Relaxed surfaces of Ti4GaN2 (P63/mmc)

Miller indices refer to the conventional cell with roughly a = 3.0 Å, c = 22.7 Å. A slab's termination, or an adsorbate's site, needn't be the most stable one. Unless it was free, the lattice is the bulk crystal's, which may come from another functional.

A (10-10) slab (6 Ga, 12 N and 24 Ti atoms), relaxed in r2SCAN:
42
Lattice="3.001 0 0 0 22.7698 0 0 0 25.962" pbc="T T F"
Ga 1.5 5.692 7.548
Ti 0 3.564 8.381
Ti 0 7.821 8.381
N 1.5 2.35 9.006
N 1.5 9.034 9.006
Ti 0 1.311 9.971
Ti 0 10.074 9.971
Ga 0 5.692 10.077
Ti 1.5 3.554 10.837
Ti 1.5 7.831 10.837
Ti 1.5 12.583 10.969
Ti 1.5 21.571 10.969
N 0 13.769 11.639
N 0 20.385 11.639
N 0 2.39 11.71
N 0 8.995 11.71
Ti 1.5 1.16 12.504
Ti 1.5 10.225 12.504
Ga 1.5 5.692 12.646
Ti 1.5 14.867 12.554
Ti 1.5 19.288 12.554
Ga 0 17.077 13.316
Ti 0 3.482 13.408
Ti 0 7.903 13.408
Ti 0 12.544 13.458
Ti 0 21.61 13.458
N 1.5 2.384 14.323
N 1.5 9.001 14.323
N 1.5 13.775 14.252
N 1.5 20.38 14.252
Ti 0 1.199 14.993
Ti 0 10.186 14.993
Ti 0 14.939 15.125
Ti 0 19.215 15.125
Ga 1.5 17.077 15.885
Ti 1.5 12.696 15.991
Ti 1.5 21.459 15.991
N 0 13.735 16.956
N 0 20.419 16.956
Ti 1.5 14.949 17.581
Ti 1.5 19.206 17.581
Ga 0 17.077 18.414

A (10-10) slab with O added as an adsorbate (12 Ga, 24 N, 1 O and 48 Ti atoms), relaxed in r2SCAN with the first 68 atoms held:
85
Lattice="6.002 0 0 0 22.7698 0 0 0 25.962" pbc="T T F"
Ga 1.5 5.692 6.298
Ga 4.501 5.692 6.298
Ti 0 3.564 7.131
Ti 3.001 3.564 7.131
Ti 0 7.821 7.131
Ti 3.001 7.821 7.131
N 1.5 2.35 7.756
N 4.501 2.35 7.756
N 1.5 9.034 7.756
N 4.501 9.034 7.756
Ti 0 1.311 8.721
Ti 3.001 1.311 8.721
Ti 0 10.074 8.721
Ti 3.001 10.074 8.721
Ga 0 5.692 8.827
Ga 3.001 5.692 8.827
Ti 1.5 3.554 9.587
Ti 4.501 3.554 9.587
Ti 1.5 7.831 9.587
Ti 4.501 7.831 9.587
Ti 1.5 12.583 9.719
Ti 4.501 12.583 9.719
Ti 1.5 21.571 9.719
Ti 4.501 21.571 9.719
N 0 13.769 10.389
N 3.001 13.769 10.389
N 0 20.385 10.389
N 3.001 20.385 10.389
N 0 2.39 10.46
N 3.001 2.39 10.46
N 0 8.995 10.46
N 3.001 8.995 10.46
Ti 1.5 1.16 11.254
Ti 4.501 1.16 11.254
Ti 1.5 10.225 11.254
Ti 4.501 10.225 11.254
Ti 1.5 14.867 11.304
Ti 4.501 14.867 11.304
Ti 1.5 19.288 11.304
Ti 4.501 19.288 11.304
Ga 1.5 5.692 11.396
Ga 4.501 5.692 11.396
Ga 0 17.077 12.066
Ga 3.001 17.077 12.066
Ti 0 3.482 12.158
Ti 3.001 3.482 12.158
Ti 0 7.903 12.158
Ti 3.001 7.903 12.158
Ti 0 12.544 12.208
Ti 3.001 12.544 12.208
Ti 0 21.61 12.208
Ti 3.001 21.61 12.208
N 1.5 13.775 13.002
N 4.501 13.775 13.002
N 1.5 20.38 13.002
N 4.501 20.38 13.002
N 1.5 2.384 13.073
N 4.501 2.384 13.073
N 1.5 9.001 13.073
N 4.501 9.001 13.073
Ti 0 1.199 13.743
Ti 3.001 1.199 13.743
Ti 0 10.186 13.743
Ti 3.001 10.186 13.743
Ti 0 14.939 13.875
Ti 3.001 14.939 13.875
Ti 0 19.215 13.875
Ti 3.001 19.215 13.875
Ga 1.5 17.074 14.643
Ga 4.502 17.077 14.622
Ti 4.502 12.568 14.747
Ti 1.5 12.744 14.707
Ti 1.5 21.454 14.742
Ti 4.501 21.456 14.743
O 4.501 10.734 15.022
N 3.013 13.737 15.677
N 5.99 13.737 15.677
N 0 20.418 15.71
N 3.001 20.418 15.71
Ti 1.5 14.95 16.337
Ti 4.501 14.933 16.315
Ti 1.5 19.205 16.332
Ti 4.501 19.204 16.328
Ga 0.002 17.068 17.153
Ga 2.999 17.068 17.153

A (10-10) slab with O added as an adsorbate (12 Ga, 24 N, 1 O and 48 Ti atoms), relaxed in r2SCAN with the first 68 atoms held:
85
Lattice="6.002 0 0 0 22.7698 0 0 0 25.962" pbc="T T F"
Ga 1.5 5.692 6.298
Ga 4.501 5.692 6.298
Ti 0 3.564 7.131
Ti 3.001 3.564 7.131
Ti 0 7.821 7.131
Ti 3.001 7.821 7.131
N 1.5 2.35 7.756
N 4.501 2.35 7.756
N 1.5 9.034 7.756
N 4.501 9.034 7.756
Ti 0 1.311 8.721
Ti 3.001 1.311 8.721
Ti 0 10.074 8.721
Ti 3.001 10.074 8.721
Ga 0 5.692 8.827
Ga 3.001 5.692 8.827
Ti 1.5 3.554 9.587
Ti 4.501 3.554 9.587
Ti 1.5 7.831 9.587
Ti 4.501 7.831 9.587
Ti 1.5 12.583 9.719
Ti 4.501 12.583 9.719
Ti 1.5 21.571 9.719
Ti 4.501 21.571 9.719
N 0 13.769 10.389
N 3.001 13.769 10.389
N 0 20.385 10.389
N 3.001 20.385 10.389
N 0 2.39 10.46
N 3.001 2.39 10.46
N 0 8.995 10.46
N 3.001 8.995 10.46
Ti 1.5 1.16 11.254
Ti 4.501 1.16 11.254
Ti 1.5 10.225 11.254
Ti 4.501 10.225 11.254
Ti 1.5 14.867 11.304
Ti 4.501 14.867 11.304
Ti 1.5 19.288 11.304
Ti 4.501 19.288 11.304
Ga 1.5 5.692 11.396
Ga 4.501 5.692 11.396
Ga 0 17.077 12.066
Ga 3.001 17.077 12.066
Ti 0 3.482 12.158
Ti 3.001 3.482 12.158
Ti 0 7.903 12.158
Ti 3.001 7.903 12.158
Ti 0 12.544 12.208
Ti 3.001 12.544 12.208
Ti 0 21.61 12.208
Ti 3.001 21.61 12.208
N 1.5 13.775 13.002
N 4.501 13.775 13.002
N 1.5 20.38 13.002
N 4.501 20.38 13.002
N 1.5 2.384 13.073
N 4.501 2.384 13.073
N 1.5 9.001 13.073
N 4.501 9.001 13.073
Ti 0 1.199 13.743
Ti 3.001 1.199 13.743
Ti 0 10.186 13.743
Ti 3.001 10.186 13.743
Ti 0 14.939 13.875
Ti 3.001 14.939 13.875
Ti 0 19.215 13.875
Ti 3.001 19.215 13.875
Ga 1.506 17.069 14.624
Ga 4.496 17.068 14.623
Ti 1.5 12.691 14.738
Ti 4.502 12.691 14.738
Ti 1.443 21.464 14.79
Ti 4.557 21.463 14.79
O 5.99 0.1 15.243
N 0 13.721 15.706
N 3.001 13.726 15.701
N 6 20.254 15.726
N 3 20.389 15.699
Ti 1.498 14.933 16.328
Ti 4.503 14.934 16.328
Ti 1.517 19.155 16.34
Ti 4.483 19.154 16.34
Ga 0 17.042 17.182
Ga 2.999 17.035 17.194
